Relaxed surfaces of Be3Cu (P-4m2)

Miller indices refer to the conventional cell with roughly a = 4.2 Å, c = 5.9 Å. A slab's termination, or an adsorbate's site, needn't be the most stable one. Unless it was free, the lattice is the bulk crystal's, which may come from another functional.

A (101) slab (27 Be and 9 Cu atoms), relaxed in r2SCAN with the first 12 atoms held:
36
Lattice="4.1867 0 0 0 7.256 0 0 0 23.1178" pbc="T T F"
Cu 2.093 1.212 10.489
Be 0 4.84 10.489
Be 0 0.005 10.919
Be 2.093 3.628 10.916
Cu 2.093 6.003 11.311
Cu 0 2.47 11.378
Be 1.047 0.607 12.625
Be 3.14 0.607 12.625
Be 2.093 2.422 12.624
Be 1.048 4.24 12.628
Be 3.138 4.24 12.628
Be 0 6.054 12.628
Cu 2.093 3.626 7.28
Be 0 2.411 7.404
Be 2.093 6.038 7.427
Be 0 7.221 7.391
Cu 2.093 1.133 7.918
Cu 0 4.902 8.026
Be 0 1.215 9.184
Be 1.039 3.02 9.186
Be 3.147 3.02 9.186
Be 2.093 4.843 9.211
Be 1.054 6.647 9.212
Be 3.133 6.647 9.212
Be 0 2.426 13.899
Cu 2.093 6.054 13.86
Be 2.093 1.209 14.353
Be 0 4.852 14.356
Cu 0 0.053 14.793
Cu 2.093 3.597 14.756
Be 1.016 1.846 16.002
Be 3.171 1.846 16.002
Be 0 3.603 15.997
Be 1.078 5.467 16.009
Be 3.109 5.467 16.009
Be 2.093 7.231 16.017

A (101) slab (27 Be and 9 Cu atoms), relaxed in r2SCAN with the first 12 atoms held:
36
Lattice="4.1867 0 0 0 7.256 0 0 0 23.1528" pbc="T T F"
Be 1.047 0.607 10.491
Be 3.14 0.607 10.491
Be 2.093 2.422 10.489
Be 1.048 4.24 10.494
Be 3.138 4.24 10.494
Be 0 6.054 10.494
Be 0 2.425 11.775
Cu 2.093 6.053 11.775
Be 2.093 1.212 12.202
Be 0 4.846 12.204
Cu 2.093 3.587 12.596
Cu 0 0.054 12.663
Be 0 1.248 7.094
Be 1.018 3.009 7.097
Be 3.168 3.009 7.097
Be 2.093 4.864 7.1
Be 1.078 6.628 7.105
Be 3.108 6.628 7.105
Cu 2.093 1.21 8.297
Be 0 4.835 8.353
Be 0 0.004 8.758
Be 2.093 3.627 8.762
Cu 2.093 6.011 9.223
Cu 0 2.46 9.284
Be 1.04 1.828 13.925
Be 3.147 1.828 13.925
Be 0 3.633 13.938
Be 1.054 5.455 13.914
Be 3.132 5.455 13.914
Be 2.093 7.251 13.906
Be 0 0.014 15.119
Cu 2.093 3.631 15.163
Be 0 2.442 15.719
Be 2.093 6.041 15.698
Cu 2.093 1.164 15.813
Cu 0 4.911 15.83

A (100) slab (27 Be and 9 Cu atoms), relaxed in r2SCAN with the first 12 atoms held:
36
Lattice="4.1867 0 0 0 5.9263 0 0 0 25.6549" pbc="T T F"
Be 1.048 0.744 11.257
Be 3.138 0.744 11.257
Cu 2.093 2.963 11.257
Cu 0 4.503 11.257
Be 0 2.225 12.304
Be 2.093 5.182 12.302
Be 0 0 13.35
Cu 2.093 1.423 13.35
Be 1.047 3.701 13.35
Be 3.14 3.701 13.35
Be 0 2.225 14.397
Be 2.093 5.182 14.398
Be 1.04 0.758 7.211
Be 3.146 0.758 7.211
Cu 2.093 2.911 7.285
Cu 0 4.592 7.353
Be 0 2.365 7.969
Be 2.093 5.1 8.013
Be 0 0.045 9.214
Cu 2.093 1.396 9.231
Be 1.047 3.703 9.209
Be 3.139 3.703 9.209
Be 0 2.18 10.161
Be 2.093 5.211 10.188
Be 1.045 0.743 15.475
Be 3.142 0.743 15.475
Cu 2.093 2.972 15.458
Cu 0 4.501 15.451
Be 0 2.298 16.47
Be 2.093 5.116 16.476
Be 0 5.823 17.42
Cu 2.093 1.519 17.522
Be 1.047 3.696 17.695
Be 3.14 3.696 17.695
Be 0 1.793 18.477
Be 2.093 5.56 18.499

A (001) slab (36 Be and 12 Cu atoms), relaxed in r2SCAN:
48
Lattice="5.9209 0 0 0 5.9209 0 0 0 25.9925" pbc="T T F"
Be 0 0 7.453
Be 3.743 0.646 7.843
Be 5.275 2.178 7.843
Be 0.646 3.743 7.843
Be 2.178 5.275 7.843
Cu 1.484 1.484 8.498
Cu 4.436 4.436 8.498
Be 3.689 2.232 9.239
Be 2.232 3.689 9.239
Be 5.17 0.75 9.329
Be 0.75 5.17 9.329
Cu 2.96 0 10.047
Cu 0 2.96 10.047
Be 2.224 2.224 10.743
Be 3.697 3.697 10.743
Be 0.75 0.75 10.778
Be 5.171 5.171 10.778
Cu 4.441 1.48 11.579
Cu 1.48 4.441 11.579
Be 2.241 0.756 12.246
Be 0.756 2.241 12.246
Be 5.165 3.68 12.246
Be 3.68 5.165 12.246
Be 0 0 12.999
Be 2.96 2.96 12.993
Be 3.716 0.72 13.746
Be 5.201 2.205 13.746
Be 0.72 3.716 13.746
Be 2.205 5.201 13.746
Cu 1.48 1.48 14.414
Cu 4.441 4.441 14.414
Be 5.185 0.736 15.249
Be 3.711 2.21 15.215
Be 2.21 3.711 15.215
Be 0.736 5.185 15.249
Cu 2.96 0 15.945
Cu 0 2.96 15.945
Be 2.21 2.21 16.663
Be 3.711 3.711 16.663
Be 0.728 0.728 16.753
Be 5.192 5.192 16.753
Cu 4.445 1.476 17.495
Cu 1.476 4.445 17.495
Be 2.315 0.782 18.149
Be 0.782 2.315 18.149
Be 5.139 3.606 18.149
Be 3.606 5.139 18.149
Be 2.96 2.96 18.54

A (211) slab (54 Be and 18 Cu atoms), relaxed in r2SCAN with the first 26 atoms held:
72
Lattice="7.256 0 0 -2.4245 8.0187 0 0 0 24.8544" pbc="T T F"
Be 0.003 2.183 10.643
Be -1.213 6.196 10.641
Cu 3.678 1.063 11.329
Cu 2.37 5.13 11.293
Be 6.053 0.727 11.534
Be 1.817 2.731 11.535
Be 5.441 2.732 11.532
Be 4.835 4.738 11.533
Be 0.6 6.743 11.534
Be 4.233 6.74 11.535
Cu 1.212 0.363 11.757
Be 0 4.372 11.757
Be 3.627 3.279 12.426
Be 2.418 7.285 12.428
Cu -0.046 2.213 13.079
Cu -1.162 6.165 13.114
Be 2.419 1.821 13.319
Be 1.817 3.823 13.32
Be 5.441 3.827 13.32
Be 1.212 5.829 13.32
Be 0.6 7.835 13.317
Be 4.233 7.833 13.32
Be 4.84 1.456 13.543
Cu 3.628 5.465 13.543
Be 1.211 0.363 14.211
Be 0.003 4.369 14.214
Be -1.179 4.017 7.212
Be 1.6 0.447 7.923
Be 5.508 0.557 7.946
Be 4.781 2.577 7.929
Cu 2.333 2.889 7.902
Be 4.212 4.526 7.908
Be 0.648 4.599 7.897
Be 3.718 6.615 7.948
Cu 1.343 6.951 7.945
Cu -1.172 6.113 8.228
Be -0.037 2.325 8.306
Be 3.577 1.074 8.721
Be 2.436 5.117 8.834
Cu 7.198 0.016 9.501
Be 1.774 1.632 9.703
Be 5.429 1.668 9.721
Cu -1.162 3.987 9.65
Be 4.27 5.623 9.717
Be 0.608 5.652 9.741
Be -0.019 7.641 9.712
Be 1.192 3.659 9.759
Cu 3.638 3.281 10.002
Be 2.452 7.307 10.002
Cu 3.664 3.225 14.837
Cu 2.355 7.316 14.822
Be 3.042 0.9 15.136
Be 6.687 0.914 15.14
Be 1.786 4.925 15.137
Be 5.424 4.917 15.108
Be 4.837 6.911 15.108
Be 6.065 2.931 15.155
Be 0.006 6.557 15.236
Cu 1.237 2.556 15.354
Be 3.617 5.427 16.018
Be 4.894 1.504 16.142
Cu 1.291 0.234 16.587
Cu -0.06 4.495 16.59
Be 2.971 2.011 16.921
Be -0.359 2.061 16.93
Be 4.738 3.642 16.872
Be 2.345 3.965 16.919
Be 1.839 6.051 16.917
Cu 3.643 7.662 16.943
Be 1.263 8.004 16.937
Be 5.38 5.972 16.966
Be -0.026 6.546 17.627

A (103) slab (54 Be and 18 Cu atoms), relaxed in r2SCAN with the first 26 atoms held:
72
Lattice="4.1867 0 0 0 13.888 0 0 0 24.8535" pbc="T T F"
Be 0 6.318 10.643
Be 2.093 13.261 10.637
Cu 2.093 3.136 11.258
Cu 0 10.13 11.364
Be 1.048 0.953 11.537
Be 3.138 0.953 11.537
Be 0 4.425 11.536
Be 1.047 7.895 11.532
Be 3.14 7.895 11.532
Be 2.093 11.365 11.532
Cu 2.093 5.686 11.757
Be 0 12.63 11.757
Be 0 2.532 12.43
Be 2.093 9.475 12.424
Cu 2.093 13.238 13.044
Cu 0 6.344 13.15
Be 0 0.638 13.323
Be 1.047 4.108 13.318
Be 3.14 4.108 13.318
Be 2.093 7.579 13.318
Be 1.048 11.055 13.323
Be 3.138 11.055 13.323
Cu 2.093 1.9 13.544
Be 0 8.844 13.544
Be 2.093 5.688 14.21
Be 0 12.633 14.216
Be 0 0.001 7.207
Be 1.017 1.669 7.897
Be 3.17 1.669 7.897
Be 2.093 5.249 7.935
Cu 2.093 10.601 7.851
Be 0 11.945 7.865
Cu 0 3.873 7.971
Be 1.074 8.4 7.973
Be 3.112 8.4 7.973
Cu 2.093 13.276 8.133
Be 0 6.273 8.418
Be 2.093 3.229 8.77
Be 0 10.063 8.767
Cu 2.093 6.93 9.508
Cu 0 0.022 9.603
Be 2.093 1.266 9.691
Be 0 8.174 9.734
Be 1.049 11.68 9.696
Be 3.137 11.68 9.696
Be 1.059 4.777 9.756
Be 3.128 4.777 9.756
Be 0 2.531 9.969
Cu 2.093 9.426 10.021
Cu 2.093 9.459 14.823
Cu 0 2.61 14.87
Be 1.043 0.333 15.147
Be 3.143 0.333 15.147
Be 2.093 3.807 15.107
Be 1.041 7.242 15.126
Be 3.145 7.242 15.126
Be 0 5.031 15.245
Be 0 10.732 15.177
Cu 2.093 12.015 15.308
Be 2.093 1.94 16.053
Be 0 8.764 16.133
Cu 2.093 5.644 16.483
Cu 0 12.687 16.733
Be 0 1.431 16.869
Be 1.018 3.596 16.891
Be 3.168 3.596 16.891
Be 0 6.625 16.936
Be 2.093 0.091 16.979
Cu 2.093 8.131 16.971
Be 1.076 10.345 16.985
Be 3.111 10.345 16.985
Be 2.093 12.035 17.649

A (102) slab (45 Be and 15 Cu atoms), relaxed in r2SCAN with the first 24 atoms held:
60
Lattice="4.1867 0 0 0 10.2584 0 0 0 25.6327" pbc="T T F"
Cu 2.093 0.828 10.652
Be 0 2.146 10.702
Cu 2.093 3.427 10.7
Be 2.093 7.273 10.696
Be 1.048 8.986 11.307
Be 3.138 8.986 11.307
Be 0 0.437 11.911
Be 2.093 5.562 11.907
Be 0 6.847 11.909
Cu 0 4.316 11.957
Be 1.047 2.144 12.511
Be 3.14 2.144 12.511
Cu 2.093 0.009 13.118
Be 2.093 3.856 13.115
Cu 2.093 7.669 13.071
Be 0 8.987 13.12
Be 1.048 5.568 13.725
Be 3.138 5.568 13.725
Be 2.093 2.145 14.326
Be 0 3.43 14.328
Be 0 7.278 14.33
Cu 0 0.899 14.375
Be 1.047 8.985 14.93
Be 3.14 8.985 14.93
Be 2.093 2.217 7.073
Be 0 7.276 7.212
Cu 0 0.908 7.342
Be 0 3.253 7.354
Be 1.02 9.032 7.609
Be 3.167 9.032 7.609
Be 2.093 0.444 8.249
Cu 2.093 4.228 8.24
Be 0 5.43 8.151
Cu 2.093 6.893 8.218
Be 1.066 2.142 8.92
Be 3.12 2.142 8.92
Be 0 3.856 9.505
Be 2.093 8.956 9.45
Be 0 10.212 9.519
Cu 0 7.714 9.582
Be 1.056 5.581 10.019
Be 3.13 5.581 10.019
Be 2.093 0.454 15.507
Cu 2.093 4.288 15.477
Be 0 5.59 15.621
Cu 2.093 6.884 15.578
Be 1.039 2.18 16.136
Be 3.148 2.18 16.136
Be 0 0.002 16.598
Be 2.093 9.013 16.705
Be 0 3.829 16.931
Cu 0 7.782 16.931
Be 1.082 5.554 17.46
Be 3.104 5.554 17.46
Cu 2.093 0.913 17.735
Cu 2.093 3.392 17.82
Be 0 1.787 18.038
Be 2.093 7.365 17.965
Be 1.025 9.374 18.42
Be 3.162 9.374 18.42

A (111) slab (72 Be and 24 Cu atoms), relaxed in r2SCAN:
96
Lattice="5.9209 0 0 0 13.2491 0 0 0 24.7335" pbc="T T F"
Be 0.958 2.193 7.514
Be 5.243 5.601 7.516
Be 4.043 8.927 7.531
Be 2.202 12.304 7.505
Be 5.879 13.221 7.497
Be 5.127 3.566 7.92
Cu 1.282 4.628 7.918
Cu 4.271 11.373 7.902
Be 3.734 0.382 7.967
Be 0.648 7.063 7.984
Be 2.233 10.232 7.957
Cu 2.979 2.663 8.499
Cu 0.063 9.287 8.502
Be 3.648 4.877 8.625
Be 0.649 11.507 8.621
Be 5.197 1.643 8.71
Be 2.25 8.288 8.705
Cu 1.538 0.596 9.04
Cu 4.463 7.22 9.019
Be 2.18 6.278 9.288
Be 0.712 3.008 9.395
Be 3.694 9.629 9.402
Be 5.144 12.907 9.443
Be 5.898 5.35 9.809
Be 2.922 11.934 9.805
Be 3.672 1.009 10.025
Be 0.753 7.63 10.041
Be 2.207 4.326 10.052
Be 5.172 10.927 10.065
Cu 4.455 3.361 10.426
Cu 1.49 9.994 10.437
Be 3.715 5.654 10.648
Be 2.208 2.326 10.73
Be 5.177 8.939 10.73
Be 0.774 12.245 10.68
Cu 0.002 1.321 11.039
Cu 2.965 7.945 11.021
Be 2.219 0.338 11.374
Be 0.736 3.659 11.376
Be 5.189 6.958 11.369
Be 3.694 10.27 11.383
Cu 1.483 5.924 11.684
Cu 4.449 12.541 11.687
Be 3.698 1.659 12.036
Be 5.173 4.977 12.025
Be 0.736 8.28 12.049
Be 2.217 11.596 12.041
Be 2.957 3.991 12.352
Be 5.918 10.591 12.382
Be 5.177 2.985 12.693
Be 3.696 6.302 12.684
Be 2.213 9.605 12.708
Be 0.737 12.923 12.697
Cu 1.488 2.041 13.046
Cu 4.444 8.658 13.05
Be 5.18 0.995 13.36
Be 0.733 4.311 13.35
Be 2.229 7.624 13.364
Be 3.696 10.923 13.358
Cu 2.963 0.011 13.694
Cu 0.005 6.637 13.712
Be 2.217 5.643 14.004
Be 5.168 12.256 14.003
Be 3.735 2.337 14.053
Be 0.754 8.927 14.086
Cu 4.451 4.588 14.297
Cu 1.495 11.22 14.307
Be 0.712 0.323 14.708
Be 2.212 3.655 14.668
Be 3.713 6.952 14.692
Be 5.168 10.255 14.681
Be 5.882 2.648 14.929
Be 2.938 9.231 14.924
Be 2.183 1.675 15.291
Be 0.734 4.953 15.331
Be 3.672 11.573 15.338
Be 5.141 8.304 15.445
Cu 4.499 0.737 15.694
Cu 1.503 7.362 15.714
Be 5.21 6.294 16.028
Be 2.237 12.938 16.024
Be 3.61 3.074 16.112
Be 0.688 9.705 16.108
Cu 3.023 5.294 16.232
Cu 0.019 11.919 16.235
Be 3.609 7.518 16.749
Be 0.774 0.951 16.767
Cu 1.31 3.208 16.831
Be 5.193 4.35 16.776
Cu 4.243 9.954 16.815
Be 2.167 11.015 16.813
Be 2.919 1.361 17.236
Be 5.162 2.278 17.228
Be 1.083 5.655 17.203
Be 2.283 8.98 17.218
Be 3.919 12.389 17.22

A (201) slab (54 Be and 18 Cu atoms), relaxed in r2SCAN with the first 27 atoms held:
72
Lattice="4.1867 0 0 0 12.5702 0 0 0 25.7159" pbc="T T F"
Be 1.047 7.683 10.751
Be 3.14 7.683 10.751
Cu 0 2.154 11.018
Be 0 5.943 11.246
Be 0 12.228 11.246
Be 0 9.781 11.492
Be 1.048 4.198 11.739
Be 3.138 4.198 11.739
Cu 2.093 11.123 11.966
Be 2.093 2.447 12.229
Be 2.093 8.731 12.232
Cu 2.093 6.29 12.479
Be 1.047 0.701 12.724
Be 3.14 0.701 12.724
Cu 0 7.742 12.991
Be 0 5.246 13.22
Be 0 11.531 13.219
Be 0 2.799 13.465
Be 1.048 9.786 13.713
Be 3.138 9.786 13.713
Cu 2.093 4.141 13.939
Be 2.093 1.749 14.206
Be 2.093 8.035 14.203
Cu 2.093 11.878 14.452
Be 1.047 6.289 14.698
Be 3.14 6.289 14.698
Cu 0 0.76 14.965
Be 0 0.804 7.308
Cu 0 3.63 7.373
Be 0 7.717 7.507
Be 1.054 5.701 7.751
Be 3.133 5.701 7.751
Be 0 11.231 7.858
Cu 2.093 12.439 8.077
Be 2.093 3.925 8.225
Be 2.093 10.043 8.176
Cu 2.093 7.697 8.526
Be 1.058 2.067 8.648
Be 3.129 2.067 8.648
Cu 0 9.179 9.126
Be 0 0.356 9.303
Be 0 6.677 9.286
Be 0 4.263 9.577
Be 1.053 11.153 9.785
Be 3.133 11.153 9.785
Cu 2.093 5.558 9.991
Be 2.093 3.135 10.21
Be 2.093 9.408 10.253
Cu 2.093 0.715 10.511
Be 0 4.581 15.238
Be 0 10.85 15.229
Be 0 8.369 15.498
Be 1.034 2.808 15.653
Be 3.153 2.808 15.653
Cu 2.093 9.698 15.843
Be 2.093 1.08 16.184
Be 2.093 7.309 16.208
Cu 2.093 4.902 16.347
Be 1.038 11.916 16.754
Be 3.149 11.916 16.754
Cu 0 6.354 17.014
Be 0 1.424 17.249
Be 0 3.713 17.245
Be 0 10.13 17.227
Be 1.047 8.426 17.681
Be 3.139 8.426 17.681
Cu 2.093 2.775 17.757
Be 2.093 0.511 18.143
Be 2.093 6.618 18.189
Cu 2.093 10.496 18.172
Be 1.085 4.853 18.518
Be 3.102 4.853 18.518

A (113) slab (63 Be and 21 Cu atoms), relaxed in r2SCAN with the first 33 atoms held:
84
Lattice="5.9209 0 0 2.9604 10.677 0 0 0 25.439" pbc="T T F"
Be 0.739 0.625 10.564
Be 5.181 5.959 10.56
Cu 7.401 7.02 10.816
Be 3.7 2.677 10.975
Be 5.182 8.014 10.969
Be 2.96 9.041 11.178
Be 6.661 4.728 11.381
Be 5.182 10.069 11.387
Cu 4.441 0.385 11.54
Be 2.22 1.446 11.796
Be 3.699 6.781 11.792
Cu 5.921 2.472 12
Be 2.22 3.497 12.203
Be 6.66 8.839 12.207
Cu 4.441 4.558 12.459
Be 0.74 0.215 12.618
Be 2.221 5.551 12.613
Be 5.921 6.579 12.821
Be 3.7 2.266 13.024
Be 2.221 7.606 13.03
Cu 4.441 8.6 13.183
Be 6.66 4.318 13.435
Be 8.141 9.661 13.439
Cu 2.96 0.009 13.643
Be 5.181 1.034 13.846
Be 3.699 6.377 13.85
Cu 1.48 2.095 14.102
Be 5.182 3.089 14.256
Be 6.661 8.429 14.261
Be 2.96 4.116 14.464
Be 5.182 5.144 14.673
Be 3.7 10.48 14.668
Cu 7.401 6.137 14.827
Cu 2.915 9.864 7.335
Be 2.166 0.149 7.429
Be 6.375 5.554 7.39
Cu 4.198 1.075 7.727
Be 2.145 2.242 7.696
Be 4.067 7.701 7.745
Be 2.182 4.324 8.006
Be 6.619 9.496 7.981
Be 6.015 3.351 8.096
Be 0.586 1.095 8.392
Cu 4.421 5.35 8.358
Be 2.283 6.382 8.376
Be 3.742 3.115 8.766
Cu 6.008 7.359 8.771
Be 8.185 8.392 8.906
Cu 4.488 9.46 9.207
Be 6.706 5.172 9.365
Be 8.105 10.461 9.358
Be 2.877 0.838 9.623
Be 5.158 1.871 9.714
Be 3.698 7.164 9.751
Cu 1.49 2.848 9.928
Be 5.182 3.916 10.126
Be 6.648 9.217 10.122
Cu 2.96 4.923 10.358
Be 3.707 1.863 15.129
Be 5.178 7.192 15.073
Cu 2.956 8.229 15.285
Be 6.665 3.933 15.507
Be 5.183 9.245 15.513
Cu 7.415 10.306 15.703
Be 2.208 0.613 15.93
Be 3.688 5.968 15.881
Be 5.848 1.659 16.006
Be 6.705 7.986 16.276
Be 2.176 2.697 16.372
Cu 4.426 3.686 16.49
Be 2.276 4.742 16.746
Cu 6.05 5.778 16.866
Be 3.718 10.034 16.863
Be 3.572 1.391 17.249
Be 2.289 6.773 17.251
Cu 4.429 7.822 17.271
Be 6.009 9.811 17.548
Be 6.54 3.647 17.613
Be 8.099 8.821 17.64
Cu 1.242 1.344 17.905
Be 4.154 5.584 17.867
Be 5.059 0.206 17.98
Be 5.172 2.275 18.209
Be 6.369 7.566 18.246

A (210) slab (54 Be and 18 Cu atoms), relaxed in r2SCAN with the first 30 atoms held:
72
Lattice="5.9263 0 0 0 9.3617 0 0 0 24.9068" pbc="T T F"
Be 3.701 0.936 10.347
Be 0.744 5.616 10.347
Cu 1.423 0 10.815
Be 2.225 2.34 10.815
Cu 2.963 4.681 10.815
Be 2.225 7.021 10.815
Be 0.744 3.746 11.282
Be 3.701 8.425 11.283
Be 5.182 5.148 11.75
Be 5.182 0.469 11.752
Cu 4.503 2.809 11.751
Be 0 7.489 11.751
Be 0.744 1.871 12.22
Be 3.701 6.553 12.219
Cu 2.963 0.936 12.687
Be 2.225 3.277 12.687
Cu 1.423 5.617 12.687
Be 2.225 7.957 12.687
Be 0.744 0.001 13.155
Be 3.701 4.681 13.155
Be 5.182 1.404 13.622
Be 0 3.745 13.623
Be 5.182 6.086 13.625
Cu 4.503 8.426 13.623
Be 3.701 2.809 14.091
Be 0.744 7.488 14.092
Cu 1.423 1.872 14.56
Be 2.225 4.213 14.559
Cu 2.963 6.553 14.56
Be 2.225 8.894 14.56
Be 2.571 0.333 7.181
Be 1.94 4.972 7.189
Cu 2.988 2.744 7.294
Cu 1.4 7.316 7.307
Be 0.83 1.881 7.481
Be 3.619 6.561 7.463
Be 5.235 3.321 7.901
Be 5.127 7.998 7.917
Cu 4.629 1.033 8.108
Be 5.802 5.726 8.133
Be 3.699 4.665 8.408
Be 0.779 9.323 8.393
Be 2.26 1.383 8.95
Cu 3.019 8.413 8.938
Cu 1.375 3.718 8.967
Be 2.203 6.059 8.956
Be 3.738 2.815 9.426
Be 0.701 7.487 9.436
Be 5.189 4.249 9.844
Be 5.179 8.92 9.845
Be 0.057 1.868 9.876
Cu 4.464 6.559 9.893
Be 3.716 0.934 15.038
Be 0.729 5.617 15.052
Cu 4.488 4.647 15.371
Be 0.02 9.313 15.399
Be 5.209 2.339 15.509
Be 5.153 7.005 15.491
Be 0.733 3.772 16.009
Be 3.715 8.447 16.015
Cu 2.989 2.839 16.419
Cu 1.42 7.515 16.407
Be 2.28 0.528 16.492
Be 2.18 5.197 16.5
Be 3.633 6.566 16.925
Be 0.839 1.907 16.963
Be 5.733 5.572 17.149
Cu 4.646 0.877 17.187
Be 5.145 3.244 17.396
Be 5.247 7.887 17.375
Be 3.77 4.67 17.713
Be 0.697 9.33 17.695

A (210) slab (108 Be and 36 Cu atoms), relaxed in r2SCAN:
144
Lattice="9.3617 0 0 0 11.8525 0 0 0 25.3743" pbc="T T F"
Be 0.299 9.229 7.231
Cu 2.721 8.867 7.336
Be 4.946 9.987 7.258
Cu 7.292 10.456 7.349
Be 6.525 8.249 7.504
Be 1.879 11.007 7.528
Be 6.602 2.143 7.655
Be 1.917 5.252 7.664
Be 3.355 0.592 7.949
Be 7.998 6.818 7.94
Be 8.027 0.744 7.97
Be 3.352 6.665 7.951
Be 5.71 0.106 8.183
Cu 1.056 1.217 8.157
Be 5.699 6.18 8.204
Cu 1.001 7.254 8.161
Be 4.695 2.273 8.417
Be 9.346 5.115 8.395
Be 9.313 11.038 8.42
Be 4.648 8.197 8.455
Be 1.331 3.597 8.773
Be 6.019 3.805 8.767
Cu 8.41 2.911 8.9
Cu 3.723 4.551 8.907
Cu 8.4 8.869 9.005
Be 1.37 9.596 9.005
Be 6.057 9.649 9.013
Cu 3.708 10.441 9.049
Be 2.811 2.21 9.294
Be 7.464 5.215 9.291
Be 2.797 8.107 9.469
Be 7.49 11.148 9.487
Be 8.935 0.728 9.863
Be 4.241 0.761 9.862
Be 1.898 5.928 9.947
Be 4.251 6.693 9.868
Be 8.893 6.657 9.852
Be 1.89 11.77 9.925
Cu 6.587 1.413 9.968
Cu 6.567 7.432 9.952
Be 0.961 2.209 10.302
Be 5.635 5.205 10.294
Be 0.932 8.126 10.386
Be 5.619 11.13 10.396
Be 2.337 3.735 10.705
Be 7.024 3.675 10.704
Cu 4.669 2.985 10.752
Cu 9.345 4.484 10.77
Cu 4.668 8.908 10.867
Be 2.347 9.609 10.866
Be 7.038 9.648 10.874
Cu 9.358 10.412 10.86
Be 8.442 2.212 11.264
Be 3.752 5.202 11.254
Be 8.419 8.149 11.32
Be 3.74 11.116 11.319
Be 0.497 0.733 11.745
Cu 2.814 1.428 11.717
Be 7.484 5.913 11.713
Be 5.167 6.683 11.748
Be 5.13 0.765 11.756
Be 0.453 6.651 11.751
Cu 2.818 7.353 11.79
Be 7.516 11.839 11.791
Be 6.556 2.234 12.187
Be 1.869 5.185 12.179
Be 1.874 11.095 12.245
Be 6.55 8.18 12.253
Cu 0.947 2.957 12.643
Be 3.27 3.695 12.62
Be 7.952 3.714 12.626
Cu 5.626 4.514 12.634
Cu 0.925 8.883 12.731
Be 3.282 9.64 12.748
Cu 5.608 10.44 12.741
Be 7.964 9.621 12.755
Be 4.684 2.254 13.121
Be 9.36 5.169 13.129
Be 4.678 8.161 13.187
Be 0.003 11.111 13.195
Be 1.419 0.725 13.624
Be 6.067 0.756 13.626
Cu 8.416 1.427 13.585
Be 3.718 5.913 13.584
Be 1.375 6.659 13.63
Be 6.104 6.692 13.619
Cu 8.42 7.354 13.658
Be 3.75 11.84 13.662
Be 2.815 2.223 14.055
Be 7.494 5.19 14.056
Be 2.792 8.138 14.11
Be 7.482 11.128 14.12
Cu 6.566 2.982 14.508
Be 4.196 3.722 14.501
Be 8.887 3.683 14.509
Cu 1.876 4.486 14.515
Cu 6.565 8.911 14.622
Cu 1.889 10.41 14.605
Be 4.21 9.601 14.67
Be 8.897 9.662 14.67
Be 0.94 2.199 14.989
Be 5.615 5.204 14.979
Be 0.911 8.135 15.072
Be 5.599 11.131 15.081
Be 9.336 0.002 15.428
Cu 4.667 1.506 15.422
Be 9.345 5.844 15.449
Cu 4.647 7.339 15.407
Be 2.341 0.73 15.522
Be 6.983 0.766 15.506
Be 2.299 6.654 15.512
Be 6.994 6.687 15.513
Be 8.437 2.181 15.906
Be 3.744 5.221 15.887
Be 8.423 8.137 16.08
Be 3.77 11.141 16.083
Cu 7.526 4.515 16.325
Cu 2.834 2.943 16.369
Be 0.503 3.67 16.369
Be 5.177 3.723 16.362
Cu 2.824 8.837 16.474
Cu 7.511 10.478 16.468
Be 0.542 9.523 16.601
Be 5.215 9.732 16.607
Be 6.586 2.271 16.92
Be 1.921 5.111 16.955
Be 6.539 8.199 16.957
Be 1.888 11.042 16.979
Be 5.535 0.253 17.17
Cu 0.871 1.328 17.214
Be 5.524 6.033 17.191
Cu 0.816 7.143 17.217
Be 7.882 0.739 17.424
Be 3.236 0.892 17.435
Be 7.879 6.518 17.426
Be 3.207 6.67 17.404
Be 4.632 8.07 17.72
Be 9.317 11.179 17.711
Be 9.355 5.081 17.846
Be 4.709 2.323 17.87
Cu 8.513 2.941 18.039
Cu 3.942 4.53 18.025
Be 1.573 3.303 18.143
Be 6.288 4.061 18.117

A (101) slab (27 Be and 9 Cu atoms), relaxed in r2SCAN with the first 18 atoms held:
36
Lattice="4.1867 0 0 0 7.256 0 0 0 23.1178" pbc="T T F"
Be 1.016 1.846 5.866
Be 3.171 1.846 5.866
Be 0 3.603 5.871
Be 1.078 5.467 5.859
Be 3.109 5.467 5.859
Be 2.093 7.231 5.851
Cu 0 0.053 7.074
Cu 2.093 3.597 7.111
Be 2.093 1.209 7.514
Be 0 4.852 7.512
Be 0 2.426 7.969
Cu 2.093 6.054 8.008
Be 1.047 0.607 9.243
Be 3.14 0.607 9.243
Be 2.093 2.422 9.244
Be 1.048 4.24 9.239
Be 3.138 4.24 9.239
Be 0 6.054 9.24
Cu 0 2.466 10.485
Cu 2.093 6.002 10.568
Be 0 0.017 10.944
Be 2.093 3.618 10.959
Cu 2.093 1.217 11.348
Be 0 4.828 11.369
Be 1.054 6.647 12.648
Be 3.133 6.647 12.648
Be 0 1.215 12.68
Be 1.039 3.018 12.682
Be 3.148 3.018 12.682
Be 2.093 4.841 12.656
Cu 0 4.903 13.838
Cu 2.093 1.134 13.941
Be 2.093 6.04 14.435
Be 0 2.409 14.459
Be 0 7.219 14.468
Cu 2.093 3.627 14.586
